Relaxed structures: amorphous Ga25Te67Se8

A learned potential made each cell by melting and quenching, and DFT then relaxed it at 0 K.

A cell of the glass, with its volume free (Ga24Se8Te65), relaxed in r2SCAN+rVV10:
97
Lattice="14.7728 0 0 0 14.7728 0 0 0 14.7728" pbc="T T T"
Te 5.001 7.029 0.024
Te 3.791 1.509 0.126
Ga 6.195 2.725 0.075
Te 14.493 0.383 0.254
Te 8.482 1.428 0.353
Ga 7.985 12.321 0.44
Te 5.464 13.155 0.394
Te 1.473 12.991 0.635
Ga 5.044 10.511 0.778
Te 12.301 3.404 0.871
Te 2.646 3.914 0.931
Te 7.668 9.757 1.2
Te 8.514 5.598 1.327
Te 14.609 7.102 1.563
Ga 9.886 3.289 1.745
Te 11.793 9.959 1.685
Te 5.925 4.605 1.883
Se 3.139 10.124 2.101
Te 9.259 13.304 2.542
Ga 9.539 10.692 2.937
Te 12.304 7.33 3.003
Te 0.857 1.75 3.168
Ga 13.259 2.861 3.221
Te 1.987 6.688 3.7
Te 5.994 0.836 3.842
Ga 3.786 8.701 3.864
Te 6.26 7.785 4.034
Te 13.044 12.936 4.132
Se 9.728 2.704 4.181
Te 14.659 10.617 4.214
Te 2.576 13.312 4.333
Te 11.754 1.107 4.471
Ga 7.469 13.585 4.556
Ga 0.274 14.512 4.719
Te 13.308 4.951 4.808
Te 5.827 11.671 4.977
Te 9.449 6.452 5.373
Te 9.837 10.304 5.437
Ga 4.09 0.356 5.539
Ga 10.915 4.404 5.646
Te 2.662 2.622 5.729
Ga 7.316 9.705 5.716
Te 5.43 5.535 5.81
Ga 1.726 11.484 5.983
Ga 1.242 7.757 6.062
Te 13.678 8.887 6.301
Te 3.289 9.428 6.412
Te 9.275 14.115 6.499
Te 0.144 1.023 7.132
Te 7.632 1.52 7.144
Ga 7.592 6.289 7.179
Te 1.303 5.694 7.646
Se 11.305 3.228 7.771
Te 4.533 3.109 7.912
Ga 3.91 5.663 8.012
Te 4.447 14.341 7.985
Te 7.202 8.704 8.157
Se 0.911 12.019 8.173
Te 12.657 11.863 8.423
Ga 1.906 14.244 8.429
Te 10.445 8.115 8.525
Te 12.71 14.615 8.725
Ga 9.129 2.812 8.819
Te 13.076 7.119 8.819
Te 7.974 12.978 9.124
Se 7.866 4.906 9.205
Ga 12.479 4.635 9.422
Te 10.131 11.312 9.714
Te 4.39 7.361 9.9
Te 14.603 3.199 10.028
Ga 9.467 6.455 10.328
Te 1.687 6.865 10.376
Te 9.572 1.258 10.896
Te 1.594 0.183 11.101
Te 6.706 11.316 11.217
Se 11.156 5.14 11.415
Te 2.935 12.425 11.401
Se 5.722 0.48 11.538
Se 3.916 3.932 11.658
Te 0.637 10.916 11.726
Te 8.179 7.926 12.024
Ga 3.703 1.56 12.146
Te 12.587 9.032 12.292
Te 6.683 3.857 12.455
Ga 5.437 13.133 12.533
Te 13.166 14.503 12.662
Te 14.752 3.388 12.765
Te 9.649 3.122 12.924
Te 9.252 12.86 13.015
Te 13.819 6.599 13.096
Ga 2.222 4.722 13.228
Te 4.745 9.4 13.213
Te 1.796 7.327 13.4
Ga 7.212 6.195 13.684
Te 10.481 9.019 14.082
Te 14.759 10.973 14.458
Te 11.411 13.64 14.618

A cell of the glass, with its volume free (Ga26Se8Te69), relaxed in r2SCAN+rVV10:
103
Lattice="15.1517 0 0 0 15.1517 0 0 0 15.1517" pbc="T T T"
Te 12.768 5.224 0.354
Te 4.61 10.11 0.502
Te 9.954 12.993 0.503
Ga 0.009 13.77 0.489
Te 1.494 5.712 0.862
Te 4.799 6.222 1.117
Ga 8.825 10.714 1.17
Te 1.854 10.045 1.37
Te 13.744 11.777 1.379
Te 5.127 1.879 1.629
Te 0.138 2.434 1.596
Te 10.495 8.732 1.572
Ga 5.43 12.458 1.648
Ga 9.074 1.899 1.875
Se 11.473 1.209 2.076
Se 9.445 4.309 2.085
Ga 11.85 3.681 2.272
Te 7.077 7.144 2.473
Ga 1.349 7.708 2.606
Ga 5.821 9.356 2.805
Te 0.048 15.122 2.8
Te 4.399 4.196 3.022
Te 7.383 11.428 3.239
Te 13.969 7.808 3.302
Te 3.846 13.387 3.437
Te 7.293 1.264 3.62
Ga 2.356 11.324 3.639
Te 0.181 4.038 3.979
Ga 11.431 0.363 4.411
Te 10.58 13.069 4.437
Te 2.959 7.089 4.607
Te 12.69 4.101 4.703
Te 10.258 6.831 4.697
Te 2.758 1.401 4.801
Te 10.97 9.49 4.806
Te 4.113 9.592 4.827
Te 0.05 11.622 4.78
Te 9.56 1.648 5.761
Te 14.206 8.032 6.011
Te 13.552 0.58 6.103
Te 4.892 2.607 6.141
Te 6.736 13.624 6.402
Ga 0.1 13.672 6.352
Ga 9.254 14.241 6.361
Te 0.325 5.665 6.722
Te 6.495 7.053 6.681
Te 8.987 10.256 6.817
Te 2.362 14.852 6.975
Se 12.932 11.056 7.401
Te 10.769 6.19 7.467
Te 3.161 11.927 7.628
Te 3.545 4.441 7.723
Ga 8.747 7.725 7.788
Ga 10.804 11.508 8.322
Te 13.924 3.831 8.445
Ga 12.657 14.818 8.444
Ga 5.491 8.495 8.57
Se 10.363 13.889 8.595
Te 2.96 9.241 8.671
Te 14.43 12.814 8.847
Te 5.819 14.792 8.792
Se 2.625 2.626 9.327
Te 6.51 3.542 9.263
Te 6.922 10.573 9.333
Ga 4.962 12.412 9.449
Te 13.09 8.851 9.768
Te 1.585 6.503 10.018
Ga 0.71 4.08 10.146
Te 12.652 1.547 10.304
Te 5.85 6.633 10.548
Te 8.663 8.032 10.538
Te 1.243 14.594 10.542
Te 8.6 2.338 10.588
Te 10.529 5.799 10.573
Te 10.894 10.263 10.704
Ga 4.548 2.753 10.92
Ga 7.311 0.11 11.023
Ga 3.116 9.942 11.26
Te 12.801 6.887 11.745
Se 4.281 12.033 11.747
Te 8.685 13.223 11.718
Ga 14.712 0.923 11.849
Te 0.755 10.492 12.124
Te 5.005 0.55 12.16
Ga 2.588 6.425 12.412
Ga 1.956 12.81 12.404
Te 12.84 12.865 12.409
Te 0.413 3.328 12.625
Te 4.641 8.139 12.592
Te 3.46 3.983 13.136
Te 10.625 2.516 13.628
Te 8.279 6.027 13.756
Te 0.755 7.423 13.981
Ga 7.773 12.655 14.046
Te 13.433 15.074 13.988
Se 7.413 10.274 14.414
Te 8.265 1.461 14.518
Te 12.017 9.095 14.497
Te 6.499 4.087 14.638
Ga 11.995 11.749 14.592
Te 2.39 13.848 14.72
Ga 10.254 4.766 14.94
Se 6.096 13.975 15.12

A cell of the glass, with its volume free (Ga24Se8Te65), relaxed in r2SCAN+rVV10:
97
Lattice="14.9432 0 0 0 14.9432 0 0 0 14.9432" pbc="T T T"
Ga 0.653 13.359 0.232
Ga 4.544 2.371 0.256
Te 5.038 4.866 0.411
Te 12.191 6.384 0.497
Te 8.917 2.442 0.702
Ga 2.103 10.146 1.015
Ga 9.214 8.704 1.139
Te 11.763 9.548 1.081
Te 2.271 7.578 1.368
Te 14.886 1.9 1.597
Te 11.297 12.293 1.625
Te 9.67 6.163 1.723
Te 5.25 0.952 2.303
Te 5.811 7.942 2.297
Te 4.968 12.087 2.52
Te 0.993 14.021 2.741
Ga 7.217 2.598 2.803
Te 12.411 2.647 2.992
Te 7.759 9.781 3.027
Te 13.496 6.074 3.071
Te 2.321 11.551 3.347
Te 10.691 0.492 3.49
Ga 0.833 7.503 3.544
Ga 12.435 8.517 3.549
Te 6.239 4.858 3.831
Te 1.305 3.316 3.895
Te 14.614 9.702 4.335
Te 9.274 12.33 4.797
Te 10.17 7.921 4.915
Te 8.635 1.843 4.972
Te 10.164 4.914 5.204
Te 11.98 11.927 5.183
Te 5.981 13.94 5.203
Ga 14.103 2.739 5.263
Te 2.407 6.5 5.46
Te 4.129 1.051 5.564
Ga 11.928 14.47 5.68
Se 14.206 0.366 5.994
Te 6.145 3.466 6.24
Te 2.813 9.202 6.456
Te 12.214 3.861 6.858
Se 6.422 10.526 6.888
Ga 8.799 11.19 7.061
Ga 5.119 12.546 7.196
Te 7.947 5.748 7.261
Te 1.151 3.166 7.433
Te 13.247 6.693 7.409
Te 2.563 12.24 7.43
Ga 0.783 5.782 7.505
Te 9.983 8.916 7.692
Te 10.73 0.308 7.874
Te 13.962 9.445 8.01
Ga 13.296 0.568 8.318
Te 4.246 1.057 8.454
Te 5.452 7.286 8.537
Ga 1.478 8.714 8.68
Te 14.383 13.236 9.147
Ga 6.37 9.686 9.172
Te 9.125 12.58 9.297
Te 14.133 2.806 9.404
Te 5.953 13.854 9.368
Se 1.823 6.522 9.487
Ga 8.878 4.752 9.566
Te 7.773 2.268 9.999
Ga 2.543 11.951 10.07
Se 11.133 4.517 10.171
Te 8.699 10 10.384
Ga 13.925 9.801 10.628
Se 1.508 9.905 10.842
Te 5.078 11.401 10.836
Ga 5.691 6.589 11.016
Te 12.742 12.132 11.081
Se 4.643 4.398 11.21
Te 1.486 14.024 11.272
Te 8.266 6.587 11.37
Te 9.612 1.054 11.772
Te 12.967 7.71 11.862
Ga 6.545 3.274 12.147
Te 13.762 1.27 12.317
Ga 10.561 3.551 12.262
Te 4.306 8.02 12.746
Te 1.11 4.879 13.101
Se 5.708 1.302 13.196
Ga 3.622 5.465 13.291
Te 8.386 4.623 13.553
Te 12.714 3.486 13.677
Te 0.031 7.35 13.804
Te 2.9 14.141 13.944
Ga 7.926 0.633 13.994
Se 8.147 9.113 13.974
Te 10.461 12.767 13.962
Te 2.142 1.903 14.241
Te 7.736 13.021 14.255
Te 0.161 10.953 14.506
Te 13.434 14.837 14.731
Ga 5.951 8.808 14.786
Te 4.444 11.071 14.903

A cell of the glass, with its volume free (Ga26Se8Te69), relaxed in r2SCAN+rVV10:
103
Lattice="15.1692 0 0 0 15.1692 0 0 0 15.1692" pbc="T T T"
Te 14.556 2.114 0.07
Te 1.945 1.003 0.213
Te 9.481 13.729 0.415
Te 7.45 1.447 0.585
Te 11.548 0.34 0.991
Te 4.619 7.792 0.972
Te 4.94 14.68 0.993
Ga 6.142 5.667 1.08
Te 3.074 12.497 1.406
Te 13.373 11.152 1.54
Te 4.719 3.528 1.664
Te 9.89 3.436 1.782
Te 0.931 5.774 1.753
Te 13.666 13.983 2.046
Te 12.786 8.165 2.073
Te 9.144 11.698 2.223
Te 8.296 6.382 2.449
Te 4.91 10.798 2.772
Ga 2.988 7.115 2.953
Te 12.1 4.668 3.098
Ga 14.881 7.504 3.446
Ga 11.536 11.441 3.387
Se 7.901 0.329 3.587
Te 1.67 13.628 3.577
Te 1.642 9.311 3.722
Te 0.823 2.967 3.876
Te 7.094 8.464 3.888
Ga 8.763 2.478 3.974
Te 6.166 12.727 4.243
Te 11.304 9.043 4.506
Te 12.164 13.706 4.549
Te 13.291 2.672 4.582
Se 4.021 1.094 5.006
Te 3.874 5.779 4.978
Ga 3.894 13.742 4.985
Se 7.013 3.779 5.272
Ga 1.534 4.939 5.625
Ga 8.7 0.091 5.83
Ga 1.814 1.465 5.975
Se 10.236 2.065 5.959
Te 14.673 6.631 5.973
Se 0.21 14.894 6.065
Ga 8.025 7.733 6.232
Ga 0.743 9.043 6.278
Te 14.228 10.992 6.301
Te 9.773 13.017 6.311
Te 10.08 6.007 6.356
Ga 5.747 2.028 6.47
Ga 8.834 3.816 6.951
Te 9.652 9.682 7.025
Te 3.337 12.355 7.161
Ga 0.75 12.772 7.151
Se 6.857 0.137 7.37
Te 1.756 3.361 7.83
Te 6.009 7.228 7.785
Te 13.091 3.676 8.281
Te 2.61 9.162 8.281
Ga 10.683 7.713 8.37
Te 4.698 3.566 8.472
Te 6.909 11.461 8.883
Ga 9.308 12.875 8.936
Se 12.649 14.789 8.965
Te 3.774 14.768 9.092
Te 13.077 7.956 9.188
Te 7.98 3.628 9.384
Te 2.119 6.665 9.36
Se 0.215 12.682 9.583
Ga 7.351 6.143 9.657
Te 8.669 0.154 9.821
Ga 13.301 1.665 9.886
Ga 13.119 5.536 10.109
Ga 1.465 10.696 10.234
Te 10.988 11.421 10.239
Ga 5.41 13.024 10.396
Te 4.557 1.892 10.689
Te 9.202 7.707 10.681
Ga 1.579 14.376 10.687
Ga 7.299 9.729 10.914
Ga 12.21 13.562 10.969
Te 0.559 1.573 11.109
Te 10.826 5.225 11.553
Ga 0.922 7.231 11.604
Te 3.657 11.449 11.661
Te 5.644 5.865 11.797
Te 5.078 8.587 11.957
Te 15.124 9.596 12.014
Te 14.752 5.067 12.078
Te 11.863 2.08 12.215
Te 10.22 15.004 12.191
Te 6.83 14.208 12.269
Te 2.602 13.681 12.985
Ga 14.1 0.743 13.082
Te 8.291 10.967 13.055
Te 13.718 13.373 13.073
Te 7.269 2.598 13.29
Te 2.613 6.8 13.629
Te 7.606 5.381 13.936
Te 11.778 6.33 13.968
Te 10.723 8.799 14.015
Te 3.574 2.971 14.363
Te 6.207 12.67 14.587
Te 8.041 8.79 14.839
Te 0.544 7.866 15.089

A cell of the glass, with its volume free (Ga24Se8Te65), relaxed in r2SCAN+rVV10:
97
Lattice="15.0102 0 0 0 15.0102 0 0 0 15.0102" pbc="T T T"
Te 7.859 11.987 0.047
Te 3.106 6.718 0.122
Ga 6.445 0.949 0.299
Ga 13.507 13.446 0.75
Te 5.808 6.896 1.135
Te 9.442 8.227 1.233
Te 13.475 8.335 1.204
Ga 6.224 4.298 1.47
Ga 1.551 10.938 1.643
Te 8.925 4.134 1.652
Te 11.128 13.428 1.797
Ga 13.583 1.861 2.158
Te 13.711 4.575 2.317
Te 4.031 10.562 2.394
Ga 4.959 12.995 2.368
Ga 1.751 14.804 2.502
Ga 1.307 3.765 2.551
Te 0.873 8.517 2.612
Te 7.239 1.076 2.822
Te 0.055 12.764 2.827
Te 7.531 13.352 2.879
Ga 9.016 6.38 3.042
Te 11.342 1.187 3.305
Te 4.833 3.19 3.476
Se 12.453 9.781 3.456
Te 8.806 10.108 3.55
Se 0.578 1.645 3.588
Te 2.905 5.167 3.972
Te 6.419 6.631 3.986
Te 3.81 14.622 4.075
Ga 14.32 8.911 4.7
Ga 10.74 8.829 4.85
Se 10.36 6.51 4.976
Te 11.915 3.417 5.106
Te 6.675 9.121 5.14
Te 13.021 14.346 5.701
Se 14.402 6.808 5.809
Te 9.638 0.215 6.229
Te 14.532 10.809 6.406
Te 5.955 12.082 6.421
Te 3.229 12.767 6.386
Se 6.876 0.962 6.711
Ga 12.09 1.513 6.821
Te 2.608 7.639 6.875
Te 0.449 14.471 7.127
Te 5.076 4.413 7.259
Te 11.578 9.748 7.278
Ga 13.167 7.548 7.743
Te 1.04 3.869 7.845
Te 4.968 8.597 8.038
Ga 1.149 9.591 8.045
Ga 6.794 13.914 8.056
Te 11.862 5.363 8.324
Ga 6.568 2.666 8.431
Te 8.624 6.737 8.539
Te 8.846 9.603 8.49
Te 9.373 13.541 8.474
Ga 5.982 6.303 8.729
Ga 1.547 6.198 8.91
Te 9.001 3.424 8.969
Se 12.612 1.576 9.111
Ga 13.759 3.653 9.083
Te 2.694 11.438 9.063
Ga 0.458 12.898 9.274
Te 14.809 8.062 9.779
Te 13.373 11.519 9.905
Te 1.287 1.514 9.999
Te 5.188 14.034 10.116
Te 5.834 1.585 10.817
Te 9.856 11.626 10.88
Ga 11.879 5.372 11.013
Ga 9.012 6.879 11.206
Te 5.706 5.578 11.279
Te 2.943 6.164 11.346
Se 13.949 4.303 11.41
Te 3.238 8.93 11.444
Te 3.197 2.574 11.556
Te 0.858 14.091 11.609
Te 9.376 4.237 11.687
Ga 13.453 12.919 12.092
Te 11.349 7.656 12.173
Te 7.045 8.23 12.25
Te 10.983 13.919 12.257
Te 9.022 10.18 13.174
Te 8.61 1.094 13.923
Te 0.054 7.38 13.997
Te 1.179 10.674 14.062
Te 3.901 9.514 14.201
Se 13.536 11.626 14.15
Te 5.226 3.118 14.391
Te 14.274 4.677 14.525
Te 10.173 5.823 14.509
Ga 9.703 13.875 14.652
Te 13.999 0.826 14.807
Te 4.805 13.907 14.868
Te 2.202 0.084 14.973
Te 2.162 3.774 14.962

A cell of the glass, with its volume free (Ga26Se8Te69), relaxed in r2SCAN+rVV10:
103
Lattice="15.1155 0 0 0 15.1155 0 0 0 15.1155" pbc="T T T"
Te 11.631 6.038 0.146
Te 1.167 12.136 0.151
Te 4.243 4.82 0.396
Te 12.068 12.971 0.371
Te 8.558 14.981 0.476
Ga 13.556 1.855 0.684
Ga 7.292 2.118 0.859
Se 0.486 5.581 1.724
Te 14.039 14.48 1.697
Te 3.616 8.295 1.796
Te 10.351 9.402 1.866
Te 14.402 9.373 1.861
Ga 13.172 5.2 2.148
Te 1.686 1.606 2.51
Te 7.088 6.772 2.489
Ga 11 11.901 2.492
Se 12.945 2.949 2.707
Ga 1.236 7.705 2.7
Te 3.276 13.215 3.075
Te 6.78 10.901 3.254
Ga 1.327 3.993 3.405
Te 6.954 2.574 3.486
Ga 12.316 8.576 3.473
Te 8.699 4.744 3.638
Ga 8.352 8.873 3.585
Te 8.684 12.977 3.568
Te 10.432 0.652 3.81
Ga 4.768 7.194 3.88
Se 12.156 6.298 4.009
Ga 12.744 14.721 4.032
Te 13.088 12.028 4.154
Te 3.744 4.802 4.443
Te 5.094 14.727 4.471
Te 2.127 11.292 4.744
Se 0.91 7.991 5.047
Se 14.13 0.566 5.693
Te 2.828 0.905 5.699
Te 15.027 4.412 5.676
Te 11.929 9.992 5.678
Ga 2.003 6.084 5.928
Se 4.934 8.518 5.87
Te 9.065 8.274 6.026
Ga 8.776 5.696 6.199
Ga 10.145 0.066 6.323
Te 9.305 12.684 6.311
Te 5.759 11.644 7.113
Ga 3.169 11.763 7.094
Te 4.783 2.315 7.211
Te 10.78 4.371 7.233
Te 12.638 6.625 7.203
Te 8.654 1.837 7.515
Te 14.824 9.761 7.524
Te 0.793 2.564 7.551
Te 12.584 14.996 7.673
Te 6.806 5.106 7.81
Ga 5.111 7.062 7.753
Se 2.786 6.168 8.225
Te 2.176 14.006 8.302
Ga 2.93 3.755 8.511
Te 2.267 9.763 8.529
Te 6.48 13.678 8.837
Ga 4.452 0.155 8.854
Te 13.664 11.787 8.954
Te 8.374 10.011 9.266
Te 10.202 13.491 9.564
Ga 9.831 1.002 9.72
Te 12.179 2.118 9.653
Te 13.513 7.146 9.754
Te 9.603 7.531 9.965
Te 5.46 8.544 10.125
Te 14.865 4.742 10.272
Te 2.585 12.506 10.784
Te 2.715 3.347 11.073
Ga 15.086 11.957 11.137
Ga 7.319 6.949 11.243
Te 4.489 1.125 11.331
Te 10.839 4.546 11.261
Te 0.231 0.92 11.446
Te 6.387 4.519 11.543
Se 8.269 1.351 11.567
Te 3.562 7.369 11.92
Ga 8.883 10.513 11.855
Te 10.91 8.767 12.108
Ga 2.394 14.781 12.095
Te 0.214 9.567 12.214
Te 10.163 12.867 12.267
Te 5.991 13.26 12.375
Te 13.901 13.878 12.427
Ga 8.72 3.587 12.559
Te 14.907 5.035 12.979
Ga 8.197 14.559 13.102
Ga 12.426 4.234 13.375
Te 6.817 10.208 13.438
Ga 5.261 6.044 13.461
Te 2.494 10.275 13.642
Te 7.553 7.498 13.843
Te 11.89 1.757 13.872
Te 13.533 8.15 14.61
Te 4.965 2.242 14.785
Te 2.69 14.49 14.79
Te 0.913 2.327 15.031
Te 5.054 12.912 14.993
Te 8.747 4.121 15.07
